Relaxed surfaces of Nb5B6 (Cmmm)

Miller indices refer to the conventional cell with roughly a = 3.2 Å, b = 22.9 Å, c = 3.3 Å. A slab's termination, or an adsorbate's site, needn't be the most stable one. Unless it was free, the lattice is the bulk crystal's, which may come from another functional.

A (010) slab with O added as an adsorbate (24 B, 20 Nb and 1 O atoms), relaxed in RPBE with the first 28 atoms held:
45
Lattice="0 6.6525 0 -6.345 -3.3263 0 0 0 24.412" pbc="T T F"
Nb -3.173 -1.663 6.149
Nb -3.173 1.663 6.149
Nb 0 1.663 6.149
Nb 0 4.989 6.149
B -4.759 0 6.911
B -1.586 0 6.911
B -4.759 3.326 6.911
B -1.586 3.326 6.911
B -3.173 0 7.866
B 0 0 7.866
B -3.173 3.326 7.866
B 0 3.326 7.866
Nb -4.759 -1.663 8.662
Nb -4.759 1.663 8.662
Nb -1.586 1.663 8.662
Nb -1.586 4.989 8.662
Nb -3.173 0 10.533
Nb 0 0 10.533
Nb -3.173 3.326 10.533
Nb 0 3.326 10.533
B -4.759 -1.663 11.277
B -4.759 1.663 11.277
B -1.586 1.663 11.277
B -1.586 4.989 11.277
B -3.173 -1.663 12.242
B -3.173 1.663 12.242
B 0 1.663 12.242
B 0 4.989 12.242
Nb -1.586 0 13.137
Nb -1.586 3.326 13.138
Nb -4.749 0 13.155
Nb -4.768 3.326 13.155
B -6.335 -1.663 14.088
B -3.183 -1.664 14.088
B -6.335 1.663 14.088
B -3.183 1.664 14.088
B -1.586 1.722 14.938
B -1.586 4.93 14.938
B -4.759 -1.663 15.042
B -4.759 1.663 15.042
Nb -6.325 0 15.694
Nb -3.193 3.326 15.694
Nb -3.016 0 15.835
Nb -0.157 0 15.835
O -1.586 0 17.238

A (010) slab with CO added as an adsorbate (24 B, 1 C, 20 Nb and 1 O atoms), relaxed in RPBE with the first 28 atoms held:
46
Lattice="0 6.6525 0 -6.345 -3.3263 0 0 0 24.412" pbc="T T F"
Nb -3.173 0 6.195
Nb 0 0 6.195
Nb -3.173 3.326 6.195
Nb 0 3.326 6.195
B -4.759 -1.663 6.903
B -4.759 1.663 6.903
B -1.586 1.663 6.903
B -1.586 4.989 6.903
B -3.173 -1.663 7.819
B -3.173 1.663 7.819
B 0 1.663 7.819
B 0 4.989 7.819
Nb -4.759 0 8.768
Nb -1.586 0 8.768
Nb -4.759 3.326 8.768
Nb -1.586 3.326 8.768
B -3.173 -1.663 9.67
B -3.173 1.663 9.67
B 0 1.663 9.67
B 0 4.989 9.67
B -4.759 -1.663 10.635
B -4.759 1.663 10.635
B -1.586 1.663 10.635
B -1.586 4.989 10.635
Nb -3.173 0 11.379
Nb 0 0 11.379
Nb -3.173 3.326 11.379
Nb 0 3.326 11.379
Nb -1.591 1.63 13.237
Nb -1.591 5.023 13.237
Nb -4.754 -1.66 13.258
Nb -4.754 1.66 13.258
B -6.329 0 13.953
B -3.173 0 14.034
B -0.005 0 14.045
B -3.186 3.326 13.965
B -1.574 3.326 14.864
B -4.716 0 15.03
B -1.591 0 15.044
B -4.76 3.326 14.994
Nb -0.029 1.765 15.744
Nb -0.029 4.887 15.744
Nb -3.113 1.781 15.789
Nb -3.113 4.872 15.789
C -1.441 3.326 16.576
O -2.643 3.326 17.315

A (010) slab with CO added as an adsorbate (24 B, 1 C, 20 Nb and 1 O atoms), relaxed in RPBE with the first 28 atoms held:
46
Lattice="0 6.6525 0 -6.345 -3.3263 0 0 0 24.412" pbc="T T F"
Nb -3.173 -1.663 6.149
Nb -3.173 1.663 6.149
Nb 0 1.663 6.149
Nb 0 4.989 6.149
B -4.759 0 6.911
B -1.586 0 6.911
B -4.759 3.326 6.911
B -1.586 3.326 6.911
B -3.173 0 7.866
B 0 0 7.866
B -3.173 3.326 7.866
B 0 3.326 7.866
Nb -4.759 -1.663 8.662
Nb -4.759 1.663 8.662
Nb -1.586 1.663 8.662
Nb -1.586 4.989 8.662
Nb -3.173 0 10.533
Nb 0 0 10.533
Nb -3.173 3.326 10.533
Nb 0 3.326 10.533
B -4.759 -1.663 11.277
B -4.759 1.663 11.277
B -1.586 1.663 11.277
B -1.586 4.989 11.277
B -3.173 -1.663 12.242
B -3.173 1.663 12.242
B 0 1.663 12.242
B 0 4.989 12.242
Nb -4.769 -0.006 13.137
Nb -1.586 0.025 13.148
Nb -4.748 3.32 13.137
Nb -1.586 3.305 13.134
B -6.342 -1.67 14.121
B -3.208 -1.662 14.057
B -6.31 1.664 14.057
B -3.176 1.656 14.121
B -1.586 4.988 14.877
B -1.586 1.696 15.008
B -4.768 -1.675 15.053
B -4.749 1.65 15.053
Nb -3.128 3.393 15.744
Nb -0.045 3.393 15.744
Nb -3.106 -0.062 15.763
Nb -0.067 6.591 15.763
C -1.586 4.861 16.585
O -1.585 -0.577 17.308

A (010) slab (6 B and 5 Nb atoms), relaxed in r2SCAN with the first 6 atoms held:
11
Lattice="3.1539 0 0 0 3.3054 0 0 0 24.3541" pbc="T T F"
Nb 0 0 6.198
B 1.577 1.653 6.897
B 0 1.653 7.809
Nb 1.577 0 8.753
B 0 1.653 9.648
B 1.577 1.653 10.607
Nb 0 0 11.34
Nb 1.577 1.653 13.201
B 0 0 13.992
B 1.577 0 14.944
Nb 0 1.653 15.698

A (010) slab with H added as an adsorbate (24 B, 1 H and 20 Nb atoms), relaxed in r2SCAN with the first 24 atoms held:
45
Lattice="0 6.6108 0 -6.3079 -3.3054 0 0 0 24.3541" pbc="T T F"
Nb -3.154 0 6.198
Nb 0 0 6.198
Nb -3.154 3.305 6.198
Nb 0 3.305 6.198
B -4.731 -1.653 6.897
B -4.731 1.653 6.897
B -1.577 1.653 6.897
B -1.577 4.958 6.897
B -3.154 -1.653 7.809
B -3.154 1.653 7.809
B 0 1.653 7.809
B 0 4.958 7.809
Nb -4.731 0 8.753
Nb -1.577 0 8.753
Nb -4.731 3.305 8.753
Nb -1.577 3.305 8.753
B -3.154 -1.653 9.648
B -3.154 1.653 9.648
B 0 1.653 9.648
B 0 4.958 9.648
B -4.731 -1.653 10.607
B -4.731 1.653 10.607
B -1.577 1.653 10.607
B -1.577 4.958 10.607
Nb -3.152 0 11.34
Nb -0.002 0 11.34
Nb -3.152 3.305 11.34
Nb -0.002 3.306 11.34
Nb -4.731 -1.653 13.161
Nb -4.731 1.653 13.19
Nb -1.589 1.653 13.21
Nb -1.565 4.958 13.209
B -3.149 -0.013 13.988
B -0.005 0.013 13.987
B -3.149 3.319 13.987
B -0.005 3.293 13.988
B -4.731 0.018 14.893
B -4.731 3.287 14.892
B -1.577 0 14.968
B -1.577 3.305 14.968
Nb -6.28 1.653 15.669
Nb -3.182 1.653 15.669
Nb -6.159 -1.653 15.755
Nb -3.302 -1.653 15.755
H -4.731 -1.654 17.103

A (010) slab with H added as an adsorbate (24 B, 1 H and 20 Nb atoms), relaxed in r2SCAN with the first 20 atoms held:
45
Lattice="0 6.6108 0 -6.3079 -3.3054 0 0 0 24.3541" pbc="T T F"
Nb -3.154 -1.653 6.153
Nb -3.154 1.653 6.153
Nb 0 1.653 6.153
Nb 0 4.958 6.153
B -4.731 0 6.907
B -1.577 0 6.907
B -4.731 3.305 6.907
B -1.577 3.305 6.907
B -3.154 0 7.858
B 0 0 7.858
B -3.154 3.305 7.858
B 0 3.305 7.858
Nb -4.731 -1.653 8.65
Nb -4.731 1.653 8.65
Nb -1.577 1.653 8.65
Nb -1.577 4.958 8.65
Nb -3.154 0 10.506
Nb 0 0 10.506
Nb -3.154 3.305 10.506
Nb 0 3.305 10.506
B -4.731 -1.655 11.237
B -4.731 1.655 11.237
B -1.577 1.653 11.243
B -1.577 4.958 11.243
B -3.151 1.655 12.194
B -0.003 1.651 12.194
B -3.151 4.956 12.194
B -0.003 4.96 12.194
Nb -4.731 0 13.091
Nb -1.578 0 13.101
Nb -4.731 3.305 13.08
Nb -1.576 3.305 13.101
B -0.007 1.645 14.039
B -3.147 1.66 14.039
B -3.147 4.95 14.039
B -0.007 4.966 14.039
B -4.731 -1.615 14.901
B -4.731 1.615 14.901
B -1.577 1.653 14.976
B -1.577 4.958 14.976
Nb -6.301 0 15.634
Nb -3.161 0 15.634
Nb -6.199 3.305 15.698
Nb -3.263 3.305 15.698
H -4.731 3.305 17.013

A (010) slab with H added as an adsorbate (24 B, 1 H and 20 Nb atoms), relaxed in r2SCAN with the first 24 atoms held:
45
Lattice="0 6.6108 0 -6.3079 -3.3054 0 0 0 24.3541" pbc="T T F"
Nb -3.154 0 6.198
Nb 0 0 6.198
Nb -3.154 3.305 6.198
Nb 0 3.305 6.198
B -4.731 -1.653 6.897
B -4.731 1.653 6.897
B -1.577 1.653 6.897
B -1.577 4.958 6.897
B -3.154 -1.653 7.809
B -3.154 1.653 7.809
B 0 1.653 7.809
B 0 4.958 7.809
Nb -4.731 0 8.753
Nb -1.577 0 8.753
Nb -4.731 3.305 8.753
Nb -1.577 3.305 8.753
B -3.154 -1.653 9.648
B -3.154 1.653 9.648
B 0 1.653 9.648
B 0 4.958 9.648
B -4.731 -1.653 10.607
B -4.731 1.653 10.607
B -1.577 1.653 10.607
B -1.577 4.958 10.607
Nb -3.154 0 11.339
Nb -3.154 3.305 11.339
Nb 0 3.306 11.337
Nb 0 6.61 11.337
Nb -4.734 -1.653 13.191
Nb -4.74 1.653 13.199
Nb -1.574 1.653 13.191
Nb -1.568 4.958 13.199
B -3.154 0 13.956
B 0 0.004 13.995
B -3.154 3.305 13.956
B 0 3.301 13.995
B -4.735 0.001 14.937
B -1.572 -0.001 14.937
B -4.735 3.305 14.937
B -1.572 3.306 14.937
Nb -3.175 -1.653 15.642
Nb -3.133 1.653 15.642
Nb 0 4.958 15.714
Nb 0 1.653 15.797
H 0 1.653 17.651

A (010) slab with N added as an adsorbate (24 B, 1 N and 20 Nb atoms), relaxed in r2SCAN with the first 24 atoms held:
45
Lattice="0 6.6108 0 -6.3079 -3.3054 0 0 0 24.3541" pbc="T T F"
Nb -3.154 0 6.198
Nb 0 0 6.198
Nb -3.154 3.305 6.198
Nb 0 3.305 6.198
B -4.731 -1.653 6.897
B -4.731 1.653 6.897
B -1.577 1.653 6.897
B -1.577 4.958 6.897
B -3.154 -1.653 7.809
B -3.154 1.653 7.809
B 0 1.653 7.809
B 0 4.958 7.809
Nb -4.731 0 8.753
Nb -1.577 0 8.753
Nb -4.731 3.305 8.753
Nb -1.577 3.305 8.753
B -3.154 -1.653 9.648
B -3.154 1.653 9.648
B 0 1.653 9.648
B 0 4.958 9.648
B -4.731 -1.653 10.607
B -4.731 1.653 10.607
B -1.577 1.653 10.607
B -1.577 4.958 10.607
Nb -6.305 0 11.344
Nb -3.157 0 11.344
Nb -0.006 0 11.345
Nb -3.148 3.305 11.345
Nb -4.731 -1.693 13.175
Nb -4.731 1.691 13.175
Nb -1.576 1.651 13.205
Nb -1.576 4.957 13.205
B -3.133 -0.001 13.891
B -0.02 3.304 13.891
B -0.003 -0.001 14.028
B -3.15 3.304 14.027
B -4.73 -0.001 14.777
B -1.591 -0.001 14.978
B -4.73 3.304 14.992
B -1.562 3.304 14.977
Nb -6.241 -1.551 15.686
Nb -3.219 -1.552 15.686
Nb -6.241 1.548 15.686
Nb -3.219 1.549 15.686
N -4.729 -0.002 16.325

A (010) slab with N added as an adsorbate (24 B, 1 N and 20 Nb atoms), relaxed in r2SCAN with the first 20 atoms held:
45
Lattice="0 6.6108 0 -6.3079 -3.3054 0 0 0 24.3541" pbc="T T F"
Nb -3.154 -1.653 6.153
Nb -3.154 1.653 6.153
Nb 0 1.653 6.153
Nb 0 4.958 6.153
B -4.731 0 6.907
B -1.577 0 6.907
B -4.731 3.305 6.907
B -1.577 3.305 6.907
B -3.154 0 7.858
B 0 0 7.858
B -3.154 3.305 7.858
B 0 3.305 7.858
Nb -4.731 -1.653 8.65
Nb -4.731 1.653 8.65
Nb -1.577 1.653 8.65
Nb -1.577 4.958 8.65
Nb -3.154 0 10.506
Nb 0 0 10.506
Nb -3.154 3.305 10.506
Nb 0 3.305 10.506
B -4.735 -1.653 11.239
B -4.727 1.653 11.239
B -1.577 1.653 11.229
B -1.577 4.958 11.231
B -6.305 -1.653 12.203
B -3.156 -1.653 12.184
B -6.306 1.653 12.184
B -3.157 1.653 12.203
Nb -4.731 0 13.108
Nb -1.577 0.026 13.084
Nb -4.731 3.305 13.108
Nb -1.577 3.279 13.084
B -3.188 -1.653 13.979
B -6.274 1.653 13.979
B -6.307 -1.653 14.067
B -3.155 1.652 14.067
B -1.577 4.958 14.785
B -4.743 -1.653 15.019
B -4.719 1.653 15.019
B -1.577 1.653 14.972
Nb -3.115 -0.083 15.65
Nb -3.116 3.388 15.65
Nb -0.038 3.388 15.65
Nb -0.039 6.528 15.65
N -1.577 4.957 16.313

A (010) slab with OH added as an adsorbate (24 B, 1 H, 20 Nb and 1 O atoms), relaxed in r2SCAN with the first 24 atoms held:
46
Lattice="0 6.6108 0 -6.3079 -3.3054 0 0 0 24.3541" pbc="T T F"
Nb -3.154 0 6.198
Nb 0 0 6.198
Nb -3.154 3.305 6.198
Nb 0 3.305 6.198
B -4.731 -1.653 6.897
B -4.731 1.653 6.897
B -1.577 1.653 6.897
B -1.577 4.958 6.897
B -3.154 -1.653 7.809
B -3.154 1.653 7.809
B 0 1.653 7.809
B 0 4.958 7.809
Nb -4.731 0 8.753
Nb -1.577 0 8.753
Nb -4.731 3.305 8.753
Nb -1.577 3.305 8.753
B -3.154 -1.653 9.648
B -3.154 1.653 9.648
B 0 1.653 9.648
B 0 4.958 9.648
B -4.731 -1.653 10.607
B -4.731 1.653 10.607
B -1.577 1.653 10.607
B -1.577 4.958 10.607
Nb -6.307 0 11.34
Nb -3.156 -0.001 11.341
Nb -6.306 3.304 11.341
Nb -3.155 3.306 11.34
Nb -4.719 -1.652 13.2
Nb -4.743 1.653 13.2
Nb -1.577 1.652 13.175
Nb -1.577 4.962 13.204
B -6.303 -3.288 13.981
B -6.305 -0.014 13.97
B -3.159 0.017 13.981
B -3.157 3.292 13.97
B -4.734 -0.002 14.949
B -1.577 -0.028 14.922
B -4.728 3.304 14.949
B -1.577 3.335 14.91
Nb -3.186 -1.658 15.662
Nb -6.276 1.647 15.662
Nb -3.051 1.658 15.761
Nb -0.103 1.658 15.761
O -1.577 1.612 17.369
H -1.577 2.412 17.906

A (010) slab with OH added as an adsorbate (24 B, 1 H, 20 Nb and 1 O atoms), relaxed in r2SCAN with the first 20 atoms held:
46
Lattice="0 6.6108 0 -6.3079 -3.3054 0 0 0 24.3541" pbc="T T F"
Nb -3.154 -1.653 6.153
Nb -3.154 1.653 6.153
Nb 0 1.653 6.153
Nb 0 4.958 6.153
B -4.731 0 6.907
B -1.577 0 6.907
B -4.731 3.305 6.907
B -1.577 3.305 6.907
B -3.154 0 7.858
B 0 0 7.858
B -3.154 3.305 7.858
B 0 3.305 7.858
Nb -4.731 -1.653 8.65
Nb -4.731 1.653 8.65
Nb -1.577 1.653 8.65
Nb -1.577 4.958 8.65
Nb -3.154 0 10.506
Nb 0 0 10.506
Nb -3.154 3.305 10.506
Nb 0 3.305 10.506
B -4.731 -1.652 11.24
B -1.577 1.65 11.237
B -4.731 1.653 11.24
B -1.577 4.961 11.238
B -6.307 -1.656 12.192
B -3.156 -1.649 12.193
B -3.155 1.65 12.192
B -6.306 1.656 12.193
Nb -4.733 0 13.095
Nb -1.577 -0.001 13.092
Nb -4.729 3.306 13.095
Nb -1.577 3.306 13.094
B -6.301 -1.659 14.034
B -3.163 -1.646 14.038
B -3.161 1.647 14.034
B -6.299 1.659 14.038
B -1.577 1.701 14.908
B -1.577 4.905 14.914
B -4.734 -1.654 14.965
B -4.728 1.652 14.965
Nb -6.284 -0.002 15.632
Nb -3.178 3.303 15.632
Nb -3.064 0 15.708
Nb -0.09 0 15.708
O -1.577 -0.051 17.317
H -1.577 0.763 17.833

A (010) slab with OH added as an adsorbate (24 B, 1 H, 20 Nb and 1 O atoms), relaxed in r2SCAN with the first 24 atoms held:
46
Lattice="0 6.6108 0 -6.3079 -3.3054 0 0 0 24.3541" pbc="T T F"
Nb -3.154 0 6.198
Nb 0 0 6.198
Nb -3.154 3.305 6.198
Nb 0 3.305 6.198
B -4.731 -1.653 6.897
B -4.731 1.653 6.897
B -1.577 1.653 6.897
B -1.577 4.958 6.897
B -3.154 -1.653 7.809
B -3.154 1.653 7.809
B 0 1.653 7.809
B 0 4.958 7.809
Nb -4.731 0 8.753
Nb -1.577 0 8.753
Nb -4.731 3.305 8.753
Nb -1.577 3.305 8.753
B -3.154 -1.653 9.648
B -3.154 1.653 9.648
B 0 1.653 9.648
B 0 4.958 9.648
B -4.731 -1.653 10.607
B -4.731 1.653 10.607
B -1.577 1.653 10.607
B -1.577 4.958 10.607
Nb -3.154 0 11.343
Nb 0 0.002 11.337
Nb -3.154 3.305 11.343
Nb 0 3.304 11.337
Nb -4.737 -1.653 13.193
Nb -4.738 1.652 13.196
Nb -1.571 1.653 13.193
Nb -1.569 4.957 13.196
B -3.154 -0.001 13.95
B -3.154 3.305 13.949
B 0 3.311 13.992
B 0 6.607 13.99
B -4.738 0.002 14.943
B -1.57 -0.003 14.943
B -4.739 3.302 14.943
B -1.57 3.307 14.943
Nb -3.16 1.651 15.628
Nb -3.148 4.957 15.628
Nb 0 1.653 15.69
Nb 0 4.956 15.867
O -0.002 4.927 17.775
H -0.02 4.821 18.724

A (131) slab (30 B and 25 Nb atoms), relaxed in r2SCAN:
55
Lattice="4.5687 0 0 -1.3027 11.9038 0 0 0 24.6359" pbc="T T F"
B 0.795 4.118 7.494
Nb 3.057 4.769 7.637
B -0.393 8.616 7.66
B 4.286 1.089 7.784
Nb 1.886 9.248 7.784
B 4.247 2.808 7.964
Nb 1.98 1.999 8.062
Nb 0.798 6.531 8.186
B 3.081 7.27 8.18
Nb -0.411 11.027 8.326
B 1.861 11.765 8.307
B 3.162 3.438 9.586
B 1.966 7.924 9.732
Nb 0.867 4.144 9.813
B 2.072 0.443 9.856
Nb -0.311 8.644 9.969
Nb 4.345 1.314 10.153
Nb 3.152 5.892 10.287
B 2.067 2.179 10.386
Nb 1.974 10.399 10.439
B 0.878 6.619 10.53
B -0.314 11.115 10.675
B 0.979 2.765 11.783
B -0.217 7.257 11.924
Nb 3.251 3.479 11.986
Nb 2.069 7.988 12.145
B 3.162 11.694 12.052
Nb 2.177 0.656 12.318
Nb 0.983 5.228 12.491
B -0.11 1.522 12.584
Nb -0.199 9.737 12.65
B 3.269 5.959 12.712
B 2.072 10.451 12.853
B 3.366 2.101 13.961
B 2.174 6.597 14.106
Nb 1.078 2.817 14.197
B 0.985 11.037 14.25
Nb -0.1 7.324 14.349
Nb -1.293 11.902 14.483
Nb 3.363 4.572 14.667
B 2.283 0.869 14.78
Nb 2.185 9.072 14.823
B 1.086 5.292 14.903
B -0.11 9.778 15.05
B 1.19 1.451 16.329
Nb 3.463 2.189 16.31
B -0.029 5.946 16.456
Nb 2.254 6.685 16.45
Nb 1.072 11.217 16.574
B 3.373 10.408 16.672
B 0.069 0.223 16.852
Nb 1.166 3.968 16.852
B 3.445 4.6 16.976
Nb -0.005 8.447 16.999
B 2.257 9.098 17.142

A (171) slab (36 B and 30 Nb atoms), relaxed in r2SCAN:
66
Lattice="4.5687 0 0 -1.5169 13.92 0 0 0 25.2435" pbc="T T F"
Nb 3.045 2.51 7.48
B 1.872 4.462 7.54
B 0.775 3.163 7.841
Nb 0.557 10.896 7.767
B -0.611 12.908 7.927
Nb -0.44 5.239 8.108
B 2.978 7.374 8.219
B 2.87 11.539 8.153
B 1.847 6.023 8.27
Nb 1.672 13.549 8.264
Nb 0.665 8.003 8.551
Nb 0.907 1.167 9.179
B -0.312 3.209 9.322
Nb 2.959 9.524 9.466
B 3.172 1.771 9.653
B 1.771 11.652 9.659
Nb 1.954 3.948 9.871
B 0.772 6.124 9.984
B 0.673 10.143 9.952
Nb -0.504 12.256 10.139
B -0.326 4.685 10.363
Nb 3.043 6.71 10.444
Nb 1.756 13.775 11.092
B 2.068 1.889 11.153
Nb 0.766 8.211 11.412
B 0.988 0.46 11.523
B -0.429 10.308 11.497
Nb -0.22 2.614 11.689
B 3.055 8.833 11.848
B 3.154 4.799 11.863
Nb 1.86 10.93 11.931
B 2.063 3.353 12.224
Nb 0.857 5.397 12.279
B 4.469 0.575 13.019
Nb -0.411 12.451 12.965
Nb 3.155 6.918 13.312
B 1.96 9.014 13.396
B 1.861 13.049 13.381
Nb 2.183 1.313 13.554
B 0.975 3.468 13.72
B 0.875 7.539 13.747
Nb -0.32 9.637 13.832
B -0.104 2.039 14.091
Nb 3.259 4.073 14.152
Nb 1.972 11.138 14.799
B 0.772 13.162 14.881
Nb 0.951 5.591 15.105
B -0.227 7.704 15.291
B -0.326 11.724 15.259
Nb -1.508 13.9 15.372
B 3.36 2.156 15.591
B 3.244 6.196 15.585
Nb 2.056 8.324 15.778
B 2.275 0.719 15.922
Nb 1.056 2.76 16.064
Nb -0.219 9.845 16.693
Nb 3.343 4.299 16.979
B 2.037 10.474 17.025
B 3.168 11.825 16.974
B 2.145 6.308 17.09
Nb 0.886 12.609 17.136
B 1.058 4.94 17.316
B 1.188 0.765 17.402
Nb -0.111 6.952 17.476
B -1.426 13.386 17.704
Nb 3.487 1.418 17.764

A (151) slab (36 B and 30 Nb atoms), relaxed in r2SCAN with the first 24 atoms held:
66
Lattice="4.5687 0 0 0.8745 12.7486 0 0 0 26.6873" pbc="T T F"
B 2.07 2.85 11.135
B 1.963 8.623 11.471
Nb 3.159 6.515 11.693
Nb 4.248 9.297 11.809
B 0.875 7.189 12.03
B 4.462 0.213 12.366
B 0.982 3.198 12.584
Nb 1.963 10.93 12.626
Nb 2.177 1.021 12.771
Nb 3.266 3.86 12.916
B 4.248 11.593 12.958
B 4.462 1.829 13.175
B 4.355 7.601 13.512
Nb 0.982 5.494 13.733
Nb 2.07 8.276 13.849
B 3.266 6.168 14.071
B 3.159 11.94 14.407
B 3.373 2.177 14.625
Nb 4.355 9.909 14.667
Nb 0 0 14.812
Nb 1.089 2.839 14.956
B 2.07 10.572 14.998
B 2.284 0.808 15.216
B 2.177 6.58 15.553
B 1.749 10.727 7.543
Nb 2.947 8.676 7.692
Nb 4.047 11.314 7.793
B 0.69 9.36 7.98
B 4.274 2.223 8.381
Nb 0.885 0.219 8.597
B 0.799 5.219 8.617
B 3.152 0.932 8.694
Nb 1.966 3.069 8.813
B 4.239 3.882 8.865
Nb 3.059 5.894 8.885
B 4.161 9.668 9.458
Nb 0.776 7.535 9.565
Nb 1.879 10.346 9.827
B 3.065 8.221 9.962
B 2.074 1.241 10.318
B 3.166 4.229 10.545
Nb 4.142 11.979 10.574
Nb 4.344 2.04 10.751
Nb 0.873 4.874 10.918
B 1.86 12.637 10.922
Nb 3.362 4.487 15.738
Nb 4.465 7.239 15.909
B 1.092 5.142 16.106
B 0.981 10.901 16.44
B 1.178 1.154 16.694
Nb 2.181 8.867 16.673
Nb 3.271 11.709 16.811
B 4.449 9.526 17.024
Nb 3.444 1.825 17.076
B 0.97 12.521 17.243
Nb 1.155 3.487 17.789
B 4.533 5.537 17.766
Nb 2.254 6.255 17.875
B 3.419 4.167 18.021
B 3.581 0.026 18.7
Nb 4.559 7.895 18.723
B 3.375 9.869 18.696
Nb 1.091 10.671 18.747
Nb 1.317 0.728 18.957
B 2.256 8.504 18.967
B 3.351 11.528 19.195

A (0 12 1) slab (42 B and 35 Nb atoms), relaxed in r2SCAN:
77
Lattice="3.1539 0 0 -1.577 22.8758 0 0 0 26.2473" pbc="T T F"
B 1.577 22.402 7.528
Nb 1.577 1.228 7.647
B 0 8.879 7.878
Nb 1.577 10.601 7.942
B 0 21.863 8.028
B 0 18.25 8.226
Nb 1.577 20.084 8.297
B 1.577 8.347 8.444
Nb 0 6.58 8.543
B 1.577 17.699 8.732
Nb 0 15.95 8.839
B 0 2.328 9.074
Nb 1.577 4.171 9.224
B 0 11.672 9.399
Nb 1.577 13.516 9.505
B 0 21.011 9.824
Nb 0 0 9.875
B 1.577 1.866 9.863
Nb 0 9.4 10.146
B 1.577 11.18 10.234
Nb 0 18.754 10.487
B 1.577 20.525 10.637
B 0 5.227 10.652
Nb 1.577 7.035 10.861
B 0 14.571 10.96
Nb 1.577 16.386 11.158
B 1.577 0.973 11.453
Nb 0 2.863 11.471
B 1.577 4.744 11.484
Nb 0 12.244 11.703
B 1.577 14.059 11.835
Nb 0 21.572 12.131
B 0 0.499 12.282
B 0 8.08 12.358
Nb 1.577 9.882 12.52
B 0 17.422 12.69
Nb 1.577 19.24 12.895
B 1.577 3.856 13.069
Nb 0 5.731 13.124
B 1.577 7.607 13.178
Nb 0 15.098 13.352
B 1.577 16.916 13.557
Nb 1.577 1.58 13.727
B 0 3.383 13.89
B 0 10.963 13.965
Nb 1.577 12.767 14.116
B 0 20.279 14.412
Nb 1.577 22.094 14.544
B 1.577 6.719 14.763
Nb 0 8.599 14.777
B 1.577 10.489 14.794
Nb 0 17.952 15.09
B 1.577 19.767 15.288
Nb 1.577 4.428 15.386
B 0 6.235 15.596
B 0 13.813 15.61
Nb 1.577 15.584 15.76
B 1.577 0.282 16.014
Nb 0 2.062 16.101
B 1.577 9.597 16.384
Nb 0 11.463 16.373
B 1.577 13.327 16.424
Nb 0 20.822 16.742
B 1.577 22.666 16.848
Nb 1.577 7.291 17.023
B 0 9.135 17.173
Nb 1.577 18.388 17.408
B 0 16.639 17.516
Nb 0 4.882 17.704
B 1.577 3.115 17.803
Nb 0 14.254 17.951
B 1.577 16.088 18.021
B 1.577 12.475 18.219
Nb 1.577 0.861 18.306
B 0 2.584 18.369
Nb 1.577 10.234 18.6
B 0 11.936 18.719

A (1 15 0) slab (48 B and 40 Nb atoms), relaxed in r2SCAN:
88
Lattice="3.3054 0 0 0 26.2588 0 0 0 24.9836" pbc="T T F"
Nb 1.653 13.418 7.591
Nb 0 23.804 7.567
B 1.653 25.482 7.592
B 1.653 0.95 7.721
B 0 15.057 7.653
Nb 1.653 18.586 7.843
Nb 0 2.742 7.859
B 1.653 4.503 7.927
B 0 16.961 7.93
Nb 0 8.024 7.975
B 1.653 6.381 8.111
Nb 1.653 10.44 8.812
Nb 0 20.907 8.776
B 1.653 22.66 8.829
B 0 12.234 8.876
B 1.653 24.443 9.05
Nb 1.653 15.83 9.078
B 0 14.049 9.165
Nb 0 26.249 9.167
B 1.653 1.757 9.306
Nb 0 5.311 9.319
B 1.653 3.553 9.464
Nb 0 18.082 10.137
B 1.653 19.793 10.096
B 0 9.324 10.155
Nb 1.653 7.585 10.27
B 1.653 21.611 10.316
B 0 11.196 10.401
Nb 1.653 12.974 10.467
Nb 0 23.416 10.538
B 1.653 25.222 10.685
Nb 0 2.531 10.848
B 1.653 0.798 10.872
Nb 0 15.21 11.446
B 1.653 16.946 11.46
Nb 1.653 4.74 11.739
B 0 6.49 11.663
B 1.653 18.786 11.669
B 0 8.387 11.845
Nb 1.653 10.131 11.785
Nb 0 20.583 11.813
B 1.653 22.37 11.997
B 1.653 24.21 12.21
Nb 0 25.958 12.205
Nb 0 12.354 12.778
B 1.653 14.102 12.773
B 1.653 15.941 12.987
B 0 3.666 13.138
Nb 1.653 1.922 13.198
Nb 1.653 7.313 13.245
Nb 0 17.729 13.171
B 0 5.563 13.32
B 1.653 19.526 13.314
B 1.653 21.366 13.523
Nb 0 23.102 13.537
Nb 0 9.522 14.135
B 1.653 11.255 14.112
B 1.653 13.089 14.298
Nb 0 14.895 14.446
Nb 1.653 25.338 14.516
B 0 0.857 14.583
Nb 1.653 4.468 14.714
B 1.653 16.701 14.667
B 0 2.729 14.828
Nb 0 20.229 14.847
B 1.653 18.519 14.888
B 1.653 8.5 15.52
Nb 0 6.742 15.665
B 1.653 10.296 15.678
Nb 0 12.063 15.817
B 0 24.263 15.818
B 1.653 13.869 15.934
Nb 1.653 22.482 15.906
B 0 26.078 16.108
Nb 1.653 1.613 16.171
B 1.653 15.652 16.155
Nb 0 17.405 16.207
B 1.653 5.672 16.872
Nb 0 4.029 17.008
B 1.653 7.55 17.057
Nb 0 9.311 17.125
Nb 1.653 19.726 17.141
B 0 21.35 17.053
B 1.653 11.103 17.263
B 0 23.255 17.331
B 1.653 12.83 17.392
Nb 0 14.508 17.417
Nb 1.653 24.893 17.392
